Relaxed structures: amorphous SiO2/HfO2 with an oxide layer of 50% Pr and 50% Sr

Each slab has the added oxide between SiO2 below and HfO2 above. Learned potentials melted, quenched and relaxed it. DFT then relaxed only its middle, for up to 12 steps.

A slab (Hf24O106Pr4Si24Sr4), relaxed in r2SCAN:
162
Lattice="10.5 0 0 0 10.5 0 0 0 30" pbc="T T F"
O 8.34 2.939 5.479
O 9.342 5.638 5.718
O 2.795 9.296 5.909
O 0.24 7.899 6.042
O 4.373 0.968 6.066
O 0.444 3.66 6.077
Si 9.357 4.074 6.165
O 2.63 5.498 6.183
O 7.881 7.636 6.439
O 5.598 9.187 6.489
O 5.832 3.13 6.607
Si 9.432 7.019 6.585
Si 4.148 9.952 6.614
O 2.979 3.093 6.683
Si 1.805 4.212 6.808
O 5.072 6.774 6.776
Si 1.552 8.604 6.781
Si 4.413 2.364 6.915
Si 7.42 2.819 6.887
Si 6.339 7.835 7.053
Si 3.541 6.37 7.231
O 8.438 3.956 7.563
O 2.469 7.542 7.646
O 0.802 9.751 7.645
O 7.462 1.465 7.82
O 9.897 6.681 8.126
O 3.784 10.035 8.207
O 1.189 4.68 8.265
O 4.423 2.023 8.503
O 3.766 5.393 8.506
O 6.7 7.83 8.63
Si 0.62 0.262 8.884
O 9.77 1.144 8.871
O 1.883 1.278 8.885
Si 3.447 0.871 9.068
Si 0.252 5.694 9.126
Si 8.202 1.289 9.274
O 5.869 4.226 9.815
Si 4.431 4.981 9.914
O 1.408 6.543 9.943
O 9 8.155 10.026
O 7.702 0.014 10.087
Si 7.423 7.733 10.058
O 0.477 9.737 10.081
O 7.792 2.521 10.211
O 9.819 5.073 10.329
O 7.489 6.201 10.49
O 3.648 0.574 10.636
O 3.487 3.993 10.82
O 4.646 6.339 10.832
Si 6.673 3.382 10.965
O 2.869 8.623 11.001
Si 10.01 8.927 11.019
Si 1.891 7.382 11.219
O 6.739 8.577 11.271
Si 8.623 5.477 11.387
Si 7.502 9.982 11.629
Si 2.889 10.122 11.778
O 5.53 2.723 11.92
O 0.463 7.888 11.856
O 7.653 4.249 11.973
O 1.412 0.039 12.201
O 9.057 9.583 12.159
Si 4.08 3.434 12.261
Si 4.228 6.341 12.398
O 2.583 6.488 12.429
O 6.912 0.431 12.696
O 8.995 6.217 12.763
O 4.566 4.865 13.03
O 3.765 10.082 13.11
O 3.105 2.745 13.27
O 4.987 7.304 13.436
Pr 10.246 7.955 14.166
Sr 1.597 1.071 14.257
Pr 5.407 0.466 14.386
Pr 7.336 5.443 14.436
Sr 2.513 4.873 14.964
Si 4.844 7.508 15.091
O 0.676 6.304 15.367
O 5.663 8.841 15.444
O 3.288 7.691 15.507
O 5.296 2.41 15.611
O 0.794 9.517 15.558
O 7.939 3.775 15.672
O 8.622 7.163 15.661
O 5.519 6.198 15.763
O 3.294 0.355 16.028
O 7.383 0.598 16.074
O 1.796 2.747 16.072
Hf 2.434 9.138 16.602
Hf 3.606 2.4 16.8
Hf 7.064 2.405 16.756
O 3.695 4.46 16.962
Pr 7.419 8.892 16.976
Hf 10.265 6.404 17.13
O 0.899 7.942 17.893
Sr 0.429 2.557 18.149
O 5.476 3.031 18.082
O 0.472 4.977 18.165
Hf 5.015 5.343 18.182
O 8.401 2.741 18.302
O 6.31 7.045 18.355
O 3.307 9.504 18.428
O 3.77 6.815 18.53
O 8.901 7.238 18.46
O 2.983 2.023 18.688
O 5.978 10.009 18.681
O 8.608 10.063 18.685
Hf 4.958 8.358 19.237
Hf 10.088 8.939 19.192
O 0.828 10.434 19.573
O 6.623 4.868 19.672
Hf 4.551 2.719 19.844
Sr 1.987 6.031 19.925
O 3.979 4.601 20.065
Hf 7.711 6.624 20.1
Hf 7.924 3.218 20.178
Hf 2.668 10.265 20.187
O 6.357 1.803 20.295
Hf 7.303 10.468 20.255
O 6.582 8.357 20.546
O 8.836 1.386 20.719
O 8.971 4.937 20.687
O 3.607 8.519 20.748
O 3.867 1.149 20.841
O 9.279 8.193 20.769
O 2.495 3.109 22.37
O 7.746 3.109 22.36
O 2.496 6.608 22.372
O 7.747 6.609 22.36
O 2.495 10.111 22.371
O 7.746 10.11 22.361
O 5.021 3.105 22.566
O 10.273 3.106 22.561
O 5.021 6.604 22.564
O 10.274 6.606 22.559
O 5.021 10.105 22.566
O 10.272 10.104 22.562
Hf 9.16 1.355 22.846
Hf 9.16 4.856 22.845
Hf 9.16 8.355 22.845
Hf 3.908 1.355 22.858
Hf 3.908 4.854 22.857
Hf 3.909 8.354 22.856
Hf 6.497 3.104 23.948
Hf 6.496 6.604 23.947
Hf 6.497 10.104 23.948
Hf 1.243 3.104 23.953
Hf 1.242 6.604 23.953
Hf 1.243 10.104 23.954
O 2.537 1.358 24.33
O 7.79 1.357 24.318
O 2.537 4.855 24.329
O 7.79 4.857 24.316
O 2.538 8.357 24.327
O 7.789 8.356 24.315
O 0.096 1.355 24.374
O 5.35 1.354 24.379
O 0.096 4.856 24.375
O 5.35 4.855 24.378
O 0.095 8.354 24.375
O 5.349 8.354 24.378

A slab (Hf24O106Pr4Si24Sr4), relaxed in r2SCAN:
162
Lattice="10.5 0 0 0 10.5 0 0 0 29" pbc="T T F"
O 6.88 1.986 5.136
O 9.453 3.037 5.126
O 0.9 5.006 5.23
O 8.8 5.603 5.351
O 7.811 8.13 5.371
O 8.746 0.333 5.509
O 3.539 5.602 5.527
O 6.226 5.941 5.63
Si 8.409 1.913 5.712
Si 9.922 4.499 5.746
O 1.839 7.519 5.74
O 4.389 0.881 5.789
O 4.967 3.49 5.835
Si 2.026 5.938 5.993
Si 7.684 6.596 5.973
O 2.057 10.131 6.041
Si 5.539 1.998 6.059
Si 4.941 5.082 6.146
O 10.185 8.838 6.059
Si 8.664 9.329 6.12
Si 1.22 8.806 6.483
Si 3.386 0.126 6.83
O 8.416 2.32 7.283
O 10.035 4.465 7.375
O 3.985 9.291 7.516
O 5.978 1.661 7.605
O 1.813 5.718 7.594
O 7.998 6.759 7.587
O 8.048 9.364 7.64
O 4.933 5.23 7.749
O 3.024 1.074 8.073
O 1.264 8.725 8.104
O 1.68 3.224 8.172
Si 0.859 4.606 8.289
O 5.887 7.891 8.298
Si 7.259 2.281 8.399
Si 7.469 8.053 8.439
O 6.825 3.765 8.785
Si 4.512 8.521 8.817
Si 2.865 2.422 8.932
Si 5.373 4.454 9.086
O 4.184 3.285 9.265
O 3.713 7.331 9.56
O 9.929 8.123 9.604
Si 0.944 8.574 9.64
O 7.637 1.471 9.736
O 0.37 4.928 9.805
O 4.669 9.652 9.966
O 7.586 8.224 10.061
O 1.204 10.058 10.228
O 2.27 1.964 10.416
O 5.67 5.295 10.382
O 1.584 7.536 10.743
Si 8.947 7.945 10.877
Si 3.093 6.858 10.993
Si 1.859 0.602 11.23
Si 7.051 1.419 11.247
Si 10.109 5.2 11.231
O 8.946 6.361 11.242
O 5.444 1.184 11.27
O 3.192 5.326 11.367
Si 4.707 10.263 11.43
O 9.526 3.745 11.673
O 3.193 0.051 11.984
O 7.144 2.861 12.014
O 7.828 0.33 12.079
O 9.544 8.795 12.115
O 0.845 0.979 12.411
Sr 1.934 3.584 12.437
O 0.655 5.563 12.413
O 3.524 7.653 12.405
Pr 5.489 4.704 12.517
O 5.436 9.345 12.516
Si 8.462 3.396 12.895
Hf 9.521 0.297 13.102
O 5.923 6.836 13.344
Si 4.875 8.035 13.304
Pr 0.619 7.687 13.492
O 9.138 2.206 13.746
O 7.823 4.625 13.677
O 3.942 3.392 13.77
O 9.876 9.752 14.652
O 4.597 8.487 14.815
O 9.928 6.706 15.01
Sr 7.6 6.525 15.186
O 1.884 8.451 15.297
Sr 3.196 0.137 15.382
Hf 3.904 3.557 15.698
O 2.689 5.209 15.658
O 4.906 1.725 15.959
O 5.532 4.809 16.051
Sr 0.446 4.826 16.256
Pr 3.376 7.219 16.427
O 2.002 2.529 16.456
Pr 0.023 8.752 16.709
O 7.987 7.678 17.372
O 4.461 10.073 17.593
O 1.779 10.353 17.621
O 9.619 0.248 17.705
O 9.918 3.209 17.664
O 5.296 6.956 17.704
Hf 5.555 1.404 17.803
Hf 0.757 1.615 17.837
O 4.515 3.364 17.834
O 6.94 10.44 17.766
O 0.052 6.659 17.895
Hf 5.733 5.079 18.073
Hf 6.093 8.705 18.32
O 7.619 5.132 18.69
O 2.447 8.086 18.675
O 2.104 4.971 18.827
O 7.311 2.131 18.858
Hf 8.764 6.994 19.107
Hf 8.374 0.235 19.205
Hf 3.151 10.13 19.157
O 2.035 1.771 19.338
Hf 8.817 3.491 19.251
Hf 3.22 3.429 19.379
Hf 1.316 6.708 19.453
O 4.541 1.407 19.591
O 7.602 8.735 19.622
O 9.798 1.674 19.793
O 4.736 4.895 19.793
O 9.95 5.211 19.841
O 10.239 8.295 19.766
O 4.753 8.856 19.79
O 3.418 3.339 21.405
O 8.668 3.335 21.397
O 3.418 6.84 21.404
O 8.666 6.838 21.397
O 3.42 10.342 21.405
O 8.669 10.339 21.401
O 0.699 3.341 21.592
O 5.947 3.342 21.599
O 0.698 6.839 21.597
O 5.948 6.843 21.604
O 0.699 10.338 21.596
O 5.949 10.344 21.599
Hf 4.833 1.592 21.888
Hf 10.084 1.589 21.878
Hf 4.836 5.092 21.889
Hf 10.086 5.088 21.879
Hf 4.837 8.593 21.887
Hf 10.086 8.589 21.881
Hf 2.169 3.339 22.988
Hf 7.423 3.339 22.986
Hf 2.172 6.838 22.989
Hf 7.426 6.839 22.989
Hf 2.171 10.339 22.988
Hf 7.423 10.341 22.988
O 1.026 1.592 23.404
O 3.469 1.589 23.365
O 6.278 1.593 23.413
O 8.721 1.59 23.357
O 1.027 5.089 23.41
O 3.47 5.09 23.363
O 6.28 5.09 23.415
O 8.721 5.087 23.354
O 1.027 8.59 23.41
O 3.47 8.589 23.36
O 6.28 8.595 23.414
O 8.722 8.584 23.357

A slab (Hf24O106Pr4Si24Sr4), relaxed in r2SCAN:
162
Lattice="10.5 0 0 0 10.5 0 0 0 30" pbc="T T F"
O 8.882 0.385 5.318
O 0.942 1.291 5.411
O 3.593 0.827 5.545
O 0.524 9.231 5.54
O 6.196 0.616 5.63
O 0.556 6.672 5.772
Si 10.387 0.167 5.898
O 7.774 2.646 6.111
O 2.601 3.229 6.053
Si 7.65 1.052 6.163
Si 2.325 1.642 6.154
O 9.667 4.363 6.269
O 2.803 8.039 6.277
Si 1.197 8.036 6.393
Si 4.857 0.524 6.528
O 7.023 5.058 6.534
O 5.389 7.23 6.46
Si 0.125 5.529 6.838
Si 8.195 3.984 6.89
O 4.294 5.002 6.865
Si 5.708 5.776 7.121
Si 4.173 8.086 7.137
O 4.696 9.592 7.23
Si 2.924 4.26 7.268
O 10.269 0.291 7.508
O 1.544 5.079 7.498
O 7.701 0.554 7.715
O 2.305 1.253 7.757
O 4.858 1.587 7.786
O 9.619 6.216 7.932
O 0.794 8.129 7.99
O 8.791 8.791 8.412
Si 8.999 10.402 8.418
O 8.339 3.732 8.486
O 3.883 7.493 8.631
Si 3.509 1.893 8.664
O 3.242 3.494 8.673
O 5.988 5.991 8.709
Si 9.894 7.629 8.669
Si 4.798 6.639 9.652
O 9.124 0.435 9.935
O 10.477 3.05 9.879
Si 8.997 3.7 9.944
O 3.748 1.259 10.152
O 9.952 7.555 10.273
O 3.942 5.526 10.463
O 9.165 5.164 10.584
O 7.836 3.025 10.845
O 5.416 7.568 10.814
O 7.27 9.404 10.782
O 1.286 5.935 10.866
Si 0.96 2.677 11.159
O 2.337 3.59 11.171
Si 10.23 6.233 11.165
O 1.24 1.116 11.257
Si 8.494 10.333 11.29
Si 2.595 5.174 11.406
Si 4.349 1.062 11.648
Si 6.044 8.814 11.62
O 5.553 2.185 11.763
O 4.939 10.023 11.872
Si 7.151 2.357 12.135
O 7.847 0.929 12.322
O 9.53 9.644 12.284
O 0.174 3.042 12.519
O 9.872 6.342 12.721
Sr 5.284 4.69 12.775
O 3.052 5.558 12.887
O 3.437 1.334 13.003
O 6.59 8.246 13.034
Pr 0.529 0.754 13.383
O 7.219 3.317 13.414
Pr 9.04 8.083 13.898
O 0.926 8.949 13.941
Sr 9.4 4.244 13.956
Si 4.075 1.863 14.501
O 5.484 1.051 14.631
O 4.229 3.459 14.559
Pr 5.372 9.238 14.871
O 9.632 1.983 14.971
Sr 2.963 5.527 15.389
Si 1.319 8.847 15.493
O 7.867 9.433 15.596
O 3.084 1.265 15.667
O 8.258 6.152 15.72
O 2.823 8.333 15.746
O 0.639 4.753 15.809
Sr 7.31 1.907 15.924
O 5.218 7.026 15.956
O 0.109 7.812 16.06
O 0.604 10.222 16.143
Pr 0.271 2.486 16.837
Hf 9.96 5.935 16.838
Hf 9.331 9.481 16.978
Hf 6.801 6.497 17.093
O 4.926 9.749 17.059
Hf 3.722 0.797 17.642
O 9.187 4.205 17.637
O 8.892 0.801 17.724
O 6.346 4.661 17.654
O 5.391 1.948 17.827
O 8.586 7.681 17.826
Hf 4.029 7.97 17.754
O 2.739 6.332 17.862
O 2.285 2.272 18.063
O 2.617 9.575 18.128
O 5.798 7.423 18.467
O 0.029 6.112 18.818
O 10.405 9.431 18.858
Hf 5.782 3.39 19.043
O 10.354 2.47 19.303
Hf 9.52 0.621 19.701
Hf 9.489 4.331 19.66
Hf 2.073 6.127 19.744
O 3.987 4.137 19.779
Hf 9.398 7.732 19.759
O 3.559 0.837 19.853
O 7.668 2.998 19.91
O 3.506 7.85 19.873
Hf 1.923 2.455 20.002
Hf 1.971 9.451 19.979
O 8.207 6.01 20.095
O 8.2 9.528 20.14
O 1.145 4.363 20.22
O 0.944 7.731 20.424
O 0.972 0.652 20.469
O 5.506 2.551 21.14
O 5.518 6.063 21.218
O 5.499 9.559 21.218
O 8.909 0.974 21.646
Hf 4.514 0.78 21.736
O 8.998 4.198 21.69
O 3.029 6.014 21.727
Hf 4.553 7.803 21.74
O 8.903 7.78 21.744
O 3.031 2.578 21.793
Hf 4.522 4.353 21.796
O 3.03 9.562 21.791
Hf 7.434 2.563 22.052
Hf 7.434 6.067 22.051
Hf 7.434 9.564 22.055
O 6.544 0.814 22.677
O 0.519 2.554 22.708
O 6.545 4.314 22.669
O 0.518 6.06 22.711
O 6.543 7.814 22.678
O 0.518 9.558 22.719
Hf 9.956 0.812 23.424
Hf 9.958 4.312 23.411
Hf 9.956 7.812 23.42
O 3.596 0.81 23.597
Hf 2.27 2.559 23.644
O 3.598 4.314 23.596
Hf 2.271 6.061 23.646
O 3.6 7.812 23.608
Hf 2.271 9.558 23.65
O 8.742 2.562 23.771
O 8.74 6.056 23.767
O 8.739 9.558 23.777
O 1.23 0.812 24.493
O 1.231 4.307 24.484
O 1.229 7.807 24.491

A slab (Hf24O106Pr4Si24Sr4), relaxed in r2SCAN:
162
Lattice="10.5 0 0 0 10.5 0 0 0 29" pbc="T T F"
O 8.595 2.858 5.099
O 0.786 3.398 5.276
O 10.207 0.818 5.364
O 5.875 2.416 5.421
O 2.65 5.409 5.438
O 3.262 2.797 5.574
O 3.583 8.041 5.648
O 1.741 9.798 5.64
Si 10.053 2.413 5.702
O 4.184 0.282 5.86
Si 7.246 3.088 6.001
Si 2.167 3.931 5.979
Si 4.482 1.883 6.105
O 9.866 8.601 6.058
O 5.073 6.066 6.212
O 7.477 7.368 6.249
Si 3.209 9.513 6.235
Si 0.245 10.005 6.174
O 7.181 4.684 6.283
Si 3.532 6.531 6.252
Si 6.567 6.095 6.786
Si 8.673 8.107 7.082
O 10.048 2.59 7.312
O 7.49 2.323 7.41
O 2.063 4.099 7.613
O 4.572 2.184 7.694
O 2.935 6.519 7.772
O 3.147 9.309 7.838
O 0.291 10.341 7.764
O 8.343 9.506 7.877
Si 8.811 2.454 8.332
O 6.499 6.269 8.407
O 8.938 7.068 8.351
Si 2.335 5.307 8.684
Si 9.527 10.202 8.774
Si 3.998 2.92 9.056
O 3.795 4.574 9.134
O 8.988 1.147 9.249
O 8.746 3.765 9.204
Si 7.74 6.796 9.42
Si 3.39 9.205 9.447
O 2.534 2.361 9.468
O 1.411 5.598 9.9
O 4.682 8.37 9.919
O 9.934 9.328 10.041
O 3.653 0.172 10.071
O 2.016 8.665 10.144
O 7.158 7.983 10.306
O 4.971 2.752 10.371
O 7.9 5.612 10.54
Si 2.59 1.242 10.633
Sr 5.428 5.29 10.732
O 1.139 0.599 10.813
Si 8.656 4.172 10.752
Si 0.806 9.456 10.911
Si 5.788 8.385 11.196
O 10.132 4.292 11.348
Si 0.56 5.654 11.314
O 10.164 6.933 11.351
O 7.702 3.216 11.592
O 3.128 1.884 12.023
Si 4.559 2.695 12.046
O 5.3 7.141 12.104
O 6.152 9.649 12.054
O 0.611 9.299 12.46
O 4.46 4.191 12.585
O 1.552 5.464 12.587
O 5.748 1.855 12.739
Si 7.336 2.325 12.961
O 8.134 0.923 13.082
Pr 9.409 8 13.323
Sr 0.337 1.03 13.585
Si 1.015 5.236 14.15
Pr 4.207 6.371 14.145
Hf 6.717 10.05 14.064
O 7.38 3.264 14.226
O 0.46 3.751 14.438
O 7.337 8.236 14.387
O 10.324 6.298 14.531
O 4.888 10.137 14.692
O 2.964 8.31 14.849
O 2.381 0.535 14.851
O 2.25 5.634 15.084
O 10.172 9.32 15.072
Si 3.425 9.806 15.27
O 7.533 0.354 15.787
O 10.099 1.593 15.785
O 5.13 5.806 16.071
Pr 6.453 2.696 16.323
Hf 10.102 3.567 16.316
Pr 1.173 7.5 16.386
Sr 7.58 6.568 16.606
Hf 9.365 10.359 16.579
Hf 2.212 1.293 16.761
O 3.909 2.453 16.771
O 8.287 4.086 16.76
O 3.315 9.996 16.89
O 0.355 5.253 17.332
O 9.57 8.279 17.536
O 0.781 0.02 17.557
O 0.915 2.772 17.674
O 5.659 7.688 17.882
Hf 4.449 6.018 17.988
O 2.77 7.097 18.022
O 5.818 4.334 18.142
O 5.956 1.408 18.258
O 8.981 0.919 18.451
Hf 4.173 2.608 18.769
O 3.089 4.408 18.806
O 2.636 1.292 18.93
Hf 1.1 4.632 19.091
Hf 0.346 1.126 19.245
Sr 3.072 9.29 19.318
O 7.932 6.569 19.352
Hf 9.527 7.997 19.519
Hf 6.379 8.072 19.65
O 7.936 9.356 19.589
Hf 7.24 0.992 19.66
O 7.946 2.88 19.767
Hf 6.964 4.523 19.797
O 5.383 6.239 20.04
O 0.256 6.353 19.962
O 0.351 2.997 20.078
O 0.247 9.71 20.054
O 5.429 9.808 20.095
O 5.477 2.977 20.224
O 3.906 1.084 21.728
O 9.156 1.09 21.722
O 3.902 4.587 21.726
O 9.151 4.589 21.723
O 3.905 8.087 21.729
O 9.154 8.081 21.725
O 1.182 1.082 21.924
O 6.434 1.084 21.915
O 1.18 4.584 21.928
O 6.429 4.584 21.916
O 1.182 8.078 21.927
O 6.431 8.084 21.916
Hf 0.067 2.833 22.209
Hf 5.316 2.833 22.206
Hf 0.065 6.331 22.215
Hf 5.315 6.334 22.205
Hf 0.069 9.831 22.209
Hf 5.315 9.834 22.21
Hf 2.653 1.081 23.313
Hf 7.903 1.084 23.305
Hf 2.654 4.581 23.314
Hf 7.9 4.583 23.307
Hf 2.653 8.08 23.316
Hf 7.901 8.082 23.308
O 1.504 2.832 23.74
O 3.946 2.833 23.679
O 6.753 2.833 23.733
O 9.194 2.836 23.678
O 1.506 6.331 23.746
O 3.949 6.334 23.682
O 6.753 6.334 23.731
O 9.195 6.333 23.687
O 1.504 9.83 23.738
O 3.947 9.836 23.685
O 6.754 9.834 23.733
O 9.195 9.836 23.676

A slab (Hf24O106Pr4Si24Sr4), relaxed in r2SCAN:
162
Lattice="10.5 0 0 0 10.5 0 0 0 29" pbc="T T F"
O 2.804 2.815 5.177
O 8.186 3.61 5.158
O 5.684 2.677 5.324
O 4.209 0.537 5.388
O 9.304 6.249 5.415
O 7.726 0.898 5.542
O 0.268 4.088 5.498
O 0.856 7.983 5.6
Si 4.201 2.12 5.75
Si 7.235 2.443 5.833
Si 9.264 4.665 5.832
O 8.827 8.846 5.841
O 6.186 9.282 5.821
O 3.549 8.567 5.908
Si 1.425 3.113 6.069
Si 9.853 7.605 6.151
Si 4.667 9.713 6.209
Si 7.643 9.903 6.234
O 0.707 1.694 6.463
Si 2.077 8.446 6.583
O 1.689 9.894 7.188
O 4.124 2.274 7.356
O 8.797 4.752 7.386
O 7.365 2.613 7.455
O 1.978 3.761 7.454
Si 0.971 0.713 7.745
O 2.145 7.383 7.816
O 10.065 7.369 7.777
O 4.688 10.034 7.797
O 7.71 10.076 7.845
Si 2.926 2.761 8.323
Si 7.881 3.848 8.373
O 10.11 0.345 8.508
O 6.496 4.658 8.643
O 1.993 1.491 8.753
Si 0.854 7.152 8.781
Si 8.687 10.299 9.101
Si 4.833 10.271 9.399
O 8.81 3.474 9.607
O 3.539 3.373 9.657
O 0.815 5.926 9.831
O 0.991 8.504 9.774
O 5.152 1.298 9.946
O 4.368 6.043 9.923
O 8.491 8.893 9.948
Si 5.848 5.332 9.951
O 3.35 9.989 9.973
O 8.142 0.981 10.051
O 6.87 6.626 10.107
O 5.86 9.187 10.16
Si 7.14 8.183 10.537
Si 9.061 2.219 10.619
Si 4.605 2.693 10.709
Si 2.128 9.198 10.702
O 0.018 1.7 10.88
O 5.664 3.97 10.929
Si 3.74 6.559 11.342
O 3.027 8.002 11.376
Si 0.92 5.603 11.469
O 2.55 5.575 11.849
O 0.362 4.155 11.896
O 1.611 10.137 11.894
O 3.753 2.298 12.023
O 8.331 2.77 11.981
O 7.403 7.949 12.147
O 5.034 6.704 12.282
Pr 1.471 2.081 12.525
O 0.145 6.625 12.456
Sr 4.264 10.149 12.777
O 6.148 1.362 12.911
Si 7.7 1.746 13.124
Si 6.208 7.458 13.18
O 8.688 0.49 13.327
Sr 10.281 8.972 13.345
Pr 9.113 4.718 13.508
O 5.695 8.732 13.92
O 6.716 6.112 14.074
O 7.719 2.788 14.402
O 4.187 4.906 14.363
O 3.061 1.083 14.514
O 2.218 8.757 14.454
Pr 5.019 2.532 14.632
Sr 1.946 6.285 14.718
O 0.321 4.24 14.803
Si 5.436 5.612 15.094
O 10.181 7.556 15.409
O 0.305 0.287 15.612
Sr 8.149 0.402 15.67
Hf 2.198 10.169 15.684
O 5.078 6.992 15.835
O 5.842 0.893 16.099
O 5.917 4.418 16.115
Pr 0.11 3.964 17.089
O 1.254 6.091 17.235
Hf 10.3 7.528 17.293
O 3.71 9.457 17.349
O 1.513 1.958 17.377
O 9.156 2.017 17.457
O 9.057 5.851 17.473
O 1.208 9.262 17.455
O 9.09 9.428 17.535
O 4.25 2.399 17.697
O 3.752 5.752 17.682
Hf 4.905 7.557 17.704
Hf 5.164 0.434 17.843
Hf 0.107 0.517 17.804
Hf 5.119 4.274 18.019
O 6.25 9.026 18.102
O 6.196 6.205 18.461
O 6.846 3.792 18.867
O 6.808 0.803 18.951
O 1.503 4.027 19.044
Hf 2.635 2.286 19.079
Hf 8.005 5.66 19.116
Hf 2.314 5.871 19.099
Hf 7.926 9.424 19.143
Hf 8.139 2.306 19.173
Hf 2.422 9.245 19.169
O 1.396 0.514 19.402
O 1.243 7.577 19.356
O 3.858 7.648 19.52
O 8.781 7.567 19.535
O 3.932 0.515 19.579
O 9.259 0.512 19.621
O 9.241 4.031 19.613
O 3.956 4.036 19.679
O 2.736 2.292 21.262
O 7.986 2.3 21.265
O 2.741 5.798 21.261
O 7.989 5.796 21.267
O 2.739 9.303 21.266
O 7.99 9.296 21.266
O 0.014 2.297 21.462
O 5.264 2.295 21.459
O 0.017 5.796 21.456
O 5.267 5.798 21.463
O 0.016 9.296 21.464
O 5.269 9.297 21.457
Hf 4.15 0.545 21.75
Hf 9.402 0.546 21.75
Hf 4.154 4.046 21.745
Hf 4.154 7.548 21.747
Hf 9.4 4.047 21.75
Hf 9.403 7.545 21.75
Hf 1.488 2.295 22.849
Hf 6.735 2.295 22.85
Hf 1.489 5.795 22.845
Hf 6.738 9.296 22.849
Hf 6.739 5.796 22.853
Hf 1.488 9.296 22.851
O 2.781 0.548 23.225
O 8.03 0.549 23.221
O 2.783 4.045 23.215
O 8.032 4.048 23.225
O 2.783 7.548 23.217
O 8.033 7.546 23.223
O 0.34 0.547 23.277
O 5.588 0.546 23.276
O 0.342 4.049 23.275
O 5.59 4.046 23.274
O 0.342 7.543 23.276
O 5.591 7.55 23.277

A slab (Hf24O106Pr4Si24Sr4), relaxed in r2SCAN:
162
Lattice="10.5 0 0 0 10.5 0 0 0 29" pbc="T T F"
O 7.322 1.73 5.151
O 6.641 9.567 5.231
O 9.236 10.458 5.26
O 7.495 7.1 5.417
O 0.609 8.67 5.376
O 7.77 4.581 5.469
O 1.306 0.767 5.619
Si 7.697 0.242 5.703
O 10.034 6.24 5.682
O 4.83 7.526 5.818
O 2.22 6.694 5.876
Si 0.179 10.134 5.914
Si 6.352 8.117 5.963
O 3.028 2.708 6.09
Si 7.357 3.101 6.057
Si 8.454 5.959 6.059
O 4.219 4.967 6.179
Si 0.727 7.261 6.177
Si 3.73 6.478 6.443
O 5.844 3.1 6.675
Si 1.938 1.7 6.792
Si 4.263 3.494 6.846
O 8.655 2.882 6.986
O 7.672 0.173 7.337
O 6.643 8.289 7.546
O 0.143 10.117 7.544
O 0.671 2.4 7.592
O 8.443 6.073 7.692
O 0.541 7.594 7.777
O 2.887 0.908 7.878
O 3.634 6.554 8.041
Si 9.725 2.888 8.174
Si 7.491 9.409 8.346
O 3.903 3.24 8.438
Si 0.024 8.908 8.625
O 10.012 4.357 8.808
O 8.926 8.828 8.861
Si 3.675 1.735 9.051
Si 8.874 5.481 9.169
O 5 0.944 9.439
O 9.212 1.975 9.39
Si 3.739 6.61 9.658
O 6.647 9.5 9.693
O 7.472 5.001 9.887
O 0.908 9.136 9.888
O 5.291 6.533 10.113
O 3.033 5.233 10.173
O 9.608 6.366 10.329
O 3.028 2.361 10.415
Si 5.972 0.181 10.534
O 3.127 7.913 10.504
Si 3.626 3.859 10.799
O 5.261 3.942 10.796
O 7.222 1.191 10.852
Si 8.799 1.693 10.93
Si 6.2 5.362 10.86
Si 1.725 8.556 11.136
O 9.839 0.495 11.379
O 0.741 4.617 11.558
Si 10.415 6.062 11.73
O 0.996 7.317 11.844
O 5.286 10.226 11.884
O 8.707 2.814 12.057
O 1.75 9.922 12.077
O 3.182 3.84 12.383
O 6.334 5.76 12.394
Si 0.562 0.557 12.453
O 1.173 2.097 12.518
Si 1.542 3.695 12.623
Sr 6.329 2.542 12.748
Sr 5.374 8.024 12.88
O 9.671 6.035 13.132
O 10.495 0.248 13.924
O 1.372 4.21 14.134
Sr 9.599 3.169 14.339
O 6.76 7.999 14.54
O 6.532 0.951 14.64
O 2.446 7.945 14.611
O 7.187 3.438 14.84
Pr 8.275 9.714 14.944
Sr 3.479 3.263 15.037
Pr 0.771 6.413 15.055
Pr 7.085 5.885 15.446
Pr 1.778 9.85 15.418
O 3.479 1.044 15.676
Si 7.097 2.05 15.696
O 10.038 8.324 15.711
O 9.422 4.96 15.84
O 8.655 1.467 15.905
O 4.967 4.846 15.858
O 6.151 2.176 17.048
O 8.378 9.907 17.412
Hf 4.278 1.063 17.498
O 0.515 2.951 17.516
O 3.484 3.102 17.514
O 0.482 6.499 17.538
O 3.168 6.605 17.501
O 8.394 6.605 17.483
O 3.058 9.717 17.467
O 0.443 10.136 17.506
O 5.766 6.662 17.577
O 5.584 9.882 17.559
O 8.483 3.072 17.751
Hf 9.603 4.784 17.848
Hf 4.375 4.974 17.753
Hf 9.647 8.255 17.794
Hf 9.597 1.31 17.872
Hf 4.353 8.23 18.024
Hf 1.86 3.012 19.017
Hf 6.996 10.004 19.041
O 2.904 1.199 19.057
Hf 7.001 2.932 19.094
Hf 1.782 6.497 19.102
Hf 7.109 6.572 19.107
Hf 1.748 10.002 19.103
O 8.184 1.172 19.313
O 5.641 4.596 19.327
O 2.891 4.798 19.268
O 8.138 4.851 19.334
O 8.184 8.303 19.332
O 0.406 1.255 19.54
O 5.642 1.296 19.467
O 0.408 4.76 19.511
O 2.935 8.24 19.474
O 0.388 8.287 19.464
O 5.649 8.265 19.583
O 1.532 3.002 21.194
O 6.78 3.007 21.187
O 1.534 6.508 21.193
O 6.782 6.503 21.185
O 1.533 10.004 21.197
O 6.782 10.004 21.187
O 4.251 3.005 21.379
O 9.506 3.006 21.387
O 4.256 6.505 21.387
O 9.504 6.508 21.382
O 4.255 10.008 21.38
O 9.508 10.005 21.387
Hf 0.123 1.256 21.679
Hf 5.371 1.257 21.666
Hf 0.119 4.758 21.672
Hf 5.368 4.754 21.669
Hf 0.123 8.255 21.678
Hf 5.371 8.257 21.667
Hf 2.785 3.003 22.777
Hf 8.032 3.005 22.773
Hf 2.785 6.505 22.777
Hf 8.032 6.504 22.772
Hf 2.789 10.004 22.778
Hf 8.035 10.004 22.773
O 6.739 1.258 23.14
O 1.487 4.759 23.145
O 6.735 4.756 23.144
O 6.739 8.256 23.141
O 1.49 1.256 23.155
O 3.934 1.255 23.196
O 9.18 1.255 23.2
O 3.929 4.751 23.197
O 9.177 4.758 23.196
O 1.493 8.254 23.152
O 3.935 8.258 23.196
O 9.181 8.253 23.2
